Relaxed structures from a DFT study of an O vacancy in amorphous In-Ga-Zn oxide (In:Ga:Zn = 1:2:1)

They can include metastable forms and reference structures, such as a clean host or a free molecule. Learned potentials proposed many of the starting structures, and made any amorphous part.

A periodic cell (Ga36In18O98Zn18), relaxed in HSE06:
170
Lattice="12.8828 0 0 0 12.8828 0 0 0 12.8828" pbc="T T T"
O 11.321 0.091 0.125
O 3.611 5.543 0.374
O 3.321 2.625 0.553
Ga 1.179 9.255 0.593
Ga 4.6 7.107 0.834
Zn 4.861 1.358 0.864
O 12.729 5.238 0.85
O 9.472 6.761 0.874
In 1.692 6.347 1.009
O 10.354 10.036 0.995
O 6.379 6.574 1.122
O 8.71 1.99 1.212
In 11.031 8.099 1.189
Ga 9.367 3.738 1.295
O 7.074 11.88 1.34
Ga 2.423 12.016 1.394
Zn 12.292 1.003 1.533
Ga 6.226 4.718 1.487
Ga 5.374 11.166 1.515
O 2.317 10.219 1.631
In 8.388 10.31 1.58
O 0.265 8.117 1.752
O 4.143 12.535 1.774
O 3.207 7.513 1.954
O 7.926 4.597 2.136
O 1.137 0.135 2.249
Zn 3.29 3.837 2.308
O 5.916 1.781 2.447
Zn 8.2 6.719 2.36
Ga 12.519 4.405 2.55
O 5.273 9.631 2.47
O 10.656 3.832 2.606
Ga 7.699 1.469 2.687
O 1.703 4.954 2.666
O 12.842 2.558 2.823
O 7.905 8.668 2.826
O 4.98 4.743 2.858
Zn 3.417 9.151 2.888
O 11.154 0.269 3.336
O 11.038 8.041 3.318
Ga 1.458 1.657 3.413
O 9.554 10.709 3.432
Ga 12.776 8.571 3.547
O 3.076 2.392 3.566
O 7.971 0.083 3.902
Zn 4.679 1.317 3.934
Ga 6.378 8.975 3.88
Zn 12.818 12.141 3.88
In 10.732 2.248 4.038
O 8.527 2.57 4.098
O 12.355 5.41 4.114
O 8.855 6.373 4.121
O 0.186 10.283 4.102
Zn 8.271 4.453 4.273
Ga 9.669 12.265 4.324
Ga 5.128 5.703 4.422
O 5.344 7.542 4.404
In 9.461 8.931 4.418
In 1.524 5.747 4.594
O 1.064 7.77 4.725
O 3.599 12.659 4.712
Zn 10.725 6.095 4.799
O 3.329 9.598 4.78
O 0.815 0.765 4.867
O 5.997 10.56 4.886
Ga 4.296 11.089 5.335
O 6.629 5.087 5.359
O 3.507 5.932 5.364
O 7.634 8.708 5.501
O 9.971 0.718 5.676
O 5.617 1.749 5.684
In 7.778 1.142 5.756
O 1.449 4.05 5.838
In 1.38 9.607 5.801
Ga 2.188 0.184 5.941
O 11.393 2.921 5.88
O 10.266 7.751 6.003
O 9.419 4.979 6.124
In 8.098 6.686 6.124
In 4.035 7.887 6.091
O 9.094 11.087 6.087
Ga 7.285 10.645 6.208
O 1.327 11.575 6.493
Zn 6.302 3.504 6.576
Ga 0.005 3.541 6.798
O 6.724 12.465 6.834
Ga 4.932 0.558 7.046
Ga 11.278 1.222 7.01
O 3.136 1.356 7.027
In 3.047 3.437 6.958
O 12.595 9.384 7.091
O 4.198 11.604 7.121
O 7.821 2.566 7.287
O 2.859 9.094 7.313
O 0.191 1.798 7.49
Ga 10.099 3.976 7.463
O 4.806 4.112 7.541
O 5.389 7.278 7.526
Ga 11.021 8.532 7.451
O 11.336 12.348 7.688
O 11.901 4.774 7.784
Ga 9.705 11.476 7.807
O 6.883 10.015 7.889
In 0.059 11.154 8.12
O 10.325 2.267 8.2
O 8.03 7.122 8.188
Ga 6.619 8.319 8.418
O 10.178 9.833 8.505
Zn 5.154 5.626 8.616
Ga 3.272 10.447 8.57
O 1.856 3.824 8.653
O 5.431 0.88 8.859
O 11.118 7.435 8.943
O 8.61 12.498 8.945
In 6.353 11.757 8.958
In 8.514 1.755 9.103
O 9.407 4.523 9.142
Ga 12.086 5.925 9.215
O 1.812 11.441 9.164
In 1.015 1.857 9.366
Ga 8.282 5.893 9.547
O 0.943 6.529 9.609
Ga 2.227 5.168 9.849
O 4.512 11.106 9.765
O 6.61 5.215 9.881
O 3.784 6.137 9.932
O 2.886 8.933 10.027
O 5.958 8.428 10.115
O 0.063 9.572 10.115
O 12.812 0.147 10.332
Ga 4.486 1.539 10.296
Ga 1.258 8.193 10.435
In 10.906 9.008 10.408
O 2.657 1.367 10.483
O 12.378 2.801 10.451
O 4.582 3.364 10.635
Zn 10.402 3.549 10.556
Ga 4.232 7.818 10.557
O 7.537 2.445 10.774
O 7.093 11.031 10.774
O 11.585 5.277 10.862
Zn 8.878 11.918 10.903
O 10.057 1.661 11.004
Ga 6.377 3.793 11.001
In 0.963 11.414 11.044
O 8.764 6.638 11.132
O 10.464 10.885 11.152
Ga 11.791 1.18 11.477
O 1.998 4.384 11.503
Zn 4.022 11.858 11.462
Ga 6.199 9.585 11.674
O 5.116 0.667 11.857
O 11.255 7.735 12.025
In 0.01 4.015 12.075
Ga 10.289 6.079 12.068
Zn 8.601 1.266 12.248
Ga 3.778 4.007 12.241
Zn 6.825 12.452 12.248
O 1.545 7.891 12.285
O 4.805 8.143 12.257
Zn 2.048 1.486 12.366
O 2.326 12.326 12.42
O 10.009 4.257 12.551
O 5.133 10.806 12.608
Zn 7.768 7.316 12.659
O 0.202 2.007 12.803
O 5.808 3.945 12.783
O 7.599 9.182 12.796
O 0.105 10.569 12.763
Ga 11.214 11.185 12.799

A periodic cell (Ga36In18O98Zn18), relaxed in r2SCAN:
170
Lattice="12.8828 0 0 0 12.8828 0 0 0 12.8828" pbc="T T T"
O 11.385 0.12 0.052
O 3.646 5.589 0.343
O 3.357 2.64 0.569
Ga 1.139 9.224 0.606
O 12.7 5.226 0.826
Zn 4.835 1.327 0.94
O 9.412 6.809 0.887
Ga 4.597 7.163 0.885
In 1.688 6.318 0.996
O 6.405 6.654 1.155
In 10.945 8.189 1.233
O 10.312 10.204 1.243
In 8.248 10.529 1.201
O 8.714 1.987 1.276
Ga 9.334 3.761 1.335
Ga 2.335 11.994 1.401
Zn 12.285 1.023 1.509
Ga 6.253 4.77 1.502
O 2.318 10.186 1.615
Ga 5.22 11.136 1.603
O 6.836 11.99 1.555
O 0.224 8.087 1.762
O 4.032 12.538 1.829
O 3.175 7.485 2.005
O 7.918 4.602 2.174
O 1.098 0.145 2.259
Zn 3.311 3.82 2.321
Zn 8.151 6.956 2.381
O 5.226 9.524 2.433
O 5.913 1.735 2.497
Ga 12.491 4.408 2.535
O 10.632 3.84 2.636
O 1.707 4.916 2.639
Ga 7.693 1.339 2.703
O 12.828 2.568 2.822
O 4.971 4.773 2.837
O 8.022 9.016 2.777
Zn 3.36 9.119 2.94
O 11.183 0.234 3.192
Ga 1.443 1.674 3.424
O 11.004 8.142 3.363
O 3.077 2.388 3.597
Ga 12.795 8.566 3.552
Ga 6.428 9.04 3.848
Zn 12.825 12.131 3.846
O 8.137 12.811 3.866
Zn 4.666 1.283 3.962
In 10.711 2.194 4.021
O 12.347 5.503 4.04
O 8.806 6.381 4.046
O 8.492 2.496 4.121
O 0.255 10.285 4.076
Zn 8.296 4.433 4.263
Ga 9.852 12.09 4.262
Ga 5.173 5.704 4.421
O 5.412 7.552 4.41
In 9.589 9.416 4.434
In 1.532 5.747 4.559
Zn 10.708 6.3 4.596
O 1.077 7.771 4.743
O 3.32 9.593 4.805
O 3.563 12.665 4.77
O 0.771 0.768 4.864
O 5.955 10.606 4.858
O 6.649 5.061 5.352
O 3.53 5.889 5.367
O 7.68 8.8 5.41
Ga 4.263 11.093 5.393
O 10.093 0.635 5.598
In 7.852 1.028 5.737
O 5.643 1.724 5.669
O 1.44 4.013 5.767
In 1.371 9.614 5.831
O 11.368 2.926 5.87
O 10.227 7.853 5.938
Ga 2.131 0.218 5.976
O 9.408 4.989 6.074
In 8.182 6.774 6.054
In 4.058 7.87 6.093
Ga 7.217 10.614 6.227
O 8.999 11.095 6.237
Zn 6.387 3.467 6.528
O 1.308 11.59 6.54
Ga 0.015 3.502 6.764
O 6.686 12.453 6.844
In 3.102 3.49 6.859
Ga 4.916 0.582 7.04
Ga 11.301 1.163 6.991
O 3.117 1.379 7.05
O 12.571 9.387 7.108
O 4.199 11.586 7.193
O 7.882 2.49 7.268
O 2.853 9.063 7.324
O 0.218 1.74 7.434
Ga 10.097 3.921 7.366
Ga 10.995 8.516 7.438
O 4.885 3.998 7.564
O 5.365 7.185 7.551
O 11.919 4.719 7.769
O 11.31 12.317 7.751
O 6.729 9.949 7.875
Ga 9.692 11.435 7.892
O 10.363 2.226 8.184
O 8.048 7.108 8.166
In 0.053 11.147 8.179
Ga 6.593 8.243 8.421
O 1.9 3.793 8.596
Zn 5.222 5.515 8.633
O 10.151 9.771 8.567
Ga 3.263 10.375 8.618
O 5.417 0.867 8.869
O 11.127 7.362 8.9
In 6.265 11.737 8.922
O 8.588 12.448 9.023
In 8.557 1.719 9.128
O 9.419 4.463 9.09
Ga 12.114 5.863 9.186
O 1.823 11.386 9.226
In 1.097 1.811 9.298
Ga 8.339 5.867 9.516
O 0.967 6.462 9.615
Ga 2.263 5.1 9.83
O 4.485 11.021 9.848
O 6.696 5.117 9.897
O 3.842 6.03 9.951
O 2.911 8.833 10.006
O 5.969 8.325 10.136
O 0.083 9.497 10.134
O 12.826 0.106 10.259
Ga 4.51 1.532 10.313
O 12.446 2.782 10.393
Ga 1.282 8.129 10.441
In 10.941 8.866 10.416
O 2.687 1.337 10.503
Zn 10.486 3.533 10.455
Ga 4.241 7.715 10.568
O 4.642 3.343 10.656
O 6.988 11.043 10.742
Zn 8.872 11.509 10.777
O 7.512 2.23 10.866
O 11.579 5.25 10.854
O 10.094 1.663 10.952
Ga 6.459 3.701 11.039
O 8.832 6.659 11.093
In 0.894 11.36 11.09
O 10.545 10.727 11.187
Ga 11.848 1.175 11.408
O 2.044 4.339 11.499
Zn 3.937 11.853 11.478
Ga 6.084 9.58 11.616
O 5.097 0.658 11.906
In 0.043 4.003 12.052
Ga 10.302 6.048 12.118
O 11.287 7.693 12.11
Ga 3.843 4.03 12.251
O 1.544 7.865 12.295
O 4.749 8.177 12.271
Zn 6.637 12.378 12.321
Zn 8.842 1.331 12.365
Zn 2.079 1.509 12.376
O 2.271 12.327 12.432
O 8.589 12.295 12.54
O 9.963 4.239 12.564
Zn 7.763 7.297 12.598
O 7.573 9.175 12.642
O 5.113 10.836 12.647
O 0.233 2.011 12.785
O 5.859 3.983 12.794
O 0.036 10.55 12.836
Ga 11.13 11.223 12.851

A periodic cell (Ga36In18O98Zn18), relaxed in HSE06:
170
Lattice="12.8828 0 0 0 12.8828 0 0 0 12.8828" pbc="T T T"
O 11.378 0.125 0.064
O 3.634 5.566 0.351
O 3.357 2.626 0.563
Ga 1.118 9.224 0.594
O 12.74 5.209 0.837
Zn 4.822 1.309 0.939
O 9.416 6.827 0.896
Ga 4.594 7.136 0.867
In 1.696 6.317 1.008
O 6.399 6.648 1.161
In 10.932 8.211 1.226
O 10.295 10.213 1.233
In 8.238 10.506 1.196
O 8.714 2.004 1.286
Ga 9.346 3.768 1.35
Ga 2.322 11.979 1.373
Zn 12.29 1.031 1.513
Ga 6.262 4.77 1.499
O 6.826 11.943 1.529
O 2.294 10.178 1.61
Ga 5.209 11.114 1.58
O 0.197 8.104 1.753
O 4.02 12.512 1.787
O 3.18 7.484 1.984
O 1.102 0.136 2.246
O 7.927 4.612 2.176
Zn 3.32 3.829 2.329
Zn 8.169 6.942 2.399
O 5.921 1.718 2.486
Ga 12.514 4.399 2.543
O 5.224 9.534 2.453
O 10.658 3.814 2.632
Ga 7.702 1.38 2.724
O 1.722 4.931 2.658
O 12.857 2.567 2.814
O 4.986 4.777 2.837
O 8.019 9.007 2.778
Zn 3.361 9.116 2.924
O 11.183 0.25 3.221
Ga 1.46 1.66 3.405
O 10.998 8.165 3.355
Ga 12.789 8.586 3.54
O 3.086 2.376 3.578
Zn 12.834 12.139 3.846
Ga 6.438 9.04 3.853
O 8.133 12.838 3.868
Zn 4.681 1.289 3.964
In 10.703 2.199 4.032
O 12.36 5.497 4.039
O 8.501 2.509 4.134
O 8.835 6.37 4.066
O 0.249 10.29 4.085
Zn 8.291 4.44 4.297
Ga 9.84 12.108 4.267
Ga 5.181 5.712 4.42
O 5.445 7.556 4.426
In 9.593 9.438 4.429
In 1.536 5.759 4.566
Zn 10.742 6.351 4.56
O 1.054 7.775 4.73
O 3.592 12.64 4.738
O 3.329 9.58 4.8
O 0.808 0.764 4.855
O 5.972 10.583 4.881
O 6.642 5.054 5.349
O 3.529 5.94 5.328
O 7.717 8.8 5.413
Ga 4.278 11.074 5.383
O 10.078 0.647 5.608
O 5.66 1.697 5.665
In 7.851 1.018 5.755
O 1.449 4.062 5.815
In 1.384 9.598 5.818
Ga 2.176 0.194 5.937
O 11.383 2.922 5.861
O 10.259 7.871 5.941
O 9.377 4.979 6.123
In 8.238 6.791 6.065
In 4.071 7.872 6.086
Ga 7.236 10.608 6.241
O 9.005 11.11 6.254
Zn 6.372 3.456 6.524
O 1.341 11.577 6.504
Ga 0.007 3.518 6.762
In 3.072 3.449 6.901
O 6.689 12.439 6.859
Ga 4.93 0.566 7.037
Ga 11.291 1.195 6.991
O 3.136 1.363 7.012
O 12.597 9.403 7.109
O 4.196 11.585 7.172
O 7.83 2.445 7.296
O 2.862 9.062 7.306
Ga 10.105 3.956 7.414
Ga 11.025 8.532 7.442
O 0.206 1.77 7.455
O 4.853 4.02 7.519
O 5.346 7.2 7.561
O 11.322 12.343 7.74
O 11.917 4.728 7.783
O 6.74 9.944 7.879
Ga 9.709 11.45 7.897
In 0.069 11.186 8.112
O 10.336 2.244 8.173
O 8.037 7.101 8.168
Ga 6.59 8.24 8.414
O 1.897 3.78 8.624
Zn 5.208 5.511 8.616
O 10.188 9.79 8.564
Ga 3.242 10.367 8.605
O 5.394 0.842 8.871
O 11.151 7.383 8.905
In 6.243 11.721 8.916
O 8.608 12.455 9.028
In 8.556 1.713 9.132
O 9.428 4.484 9.125
Ga 12.108 5.869 9.206
O 1.791 11.364 9.21
In 1.056 1.835 9.324
Ga 8.315 5.865 9.524
O 0.966 6.453 9.63
Ga 2.261 5.097 9.842
O 4.461 11.018 9.822
O 6.682 5.096 9.875
O 3.838 6.022 9.947
O 2.911 8.811 9.995
O 5.965 8.328 10.125
O 0.1 9.482 10.168
O 12.82 0.128 10.278
Ga 4.492 1.515 10.312
O 12.426 2.804 10.414
In 10.972 8.89 10.411
O 2.668 1.34 10.486
Zn 10.451 3.558 10.526
Ga 1.292 8.116 10.454
Ga 4.246 7.705 10.551
O 4.64 3.32 10.668
O 6.972 11.038 10.727
Zn 8.861 11.513 10.775
O 7.52 2.244 10.857
O 11.585 5.271 10.878
O 10.092 1.674 10.968
Ga 6.449 3.694 11.032
O 8.795 6.626 11.112
In 0.862 11.361 11.068
O 10.534 10.725 11.193
Ga 11.839 1.188 11.425
O 2.044 4.331 11.502
Zn 3.931 11.831 11.471
Ga 6.086 9.565 11.604
O 5.085 0.637 11.894
In 0.052 4.011 12.057
Ga 10.287 6.067 12.118
O 11.247 7.717 12.107
Ga 3.84 4.013 12.256
O 1.538 7.856 12.308
O 4.767 8.137 12.253
Zn 6.624 12.349 12.313
Zn 8.839 1.325 12.378
Zn 2.072 1.499 12.362
O 2.252 12.303 12.406
O 8.573 12.299 12.53
O 9.971 4.261 12.584
Zn 7.749 7.295 12.614
O 7.571 9.175 12.631
O 5.094 10.797 12.629
O 0.23 2.017 12.778
O 5.862 3.999 12.786
O 0.025 10.556 12.825
Ga 11.121 11.232 12.848
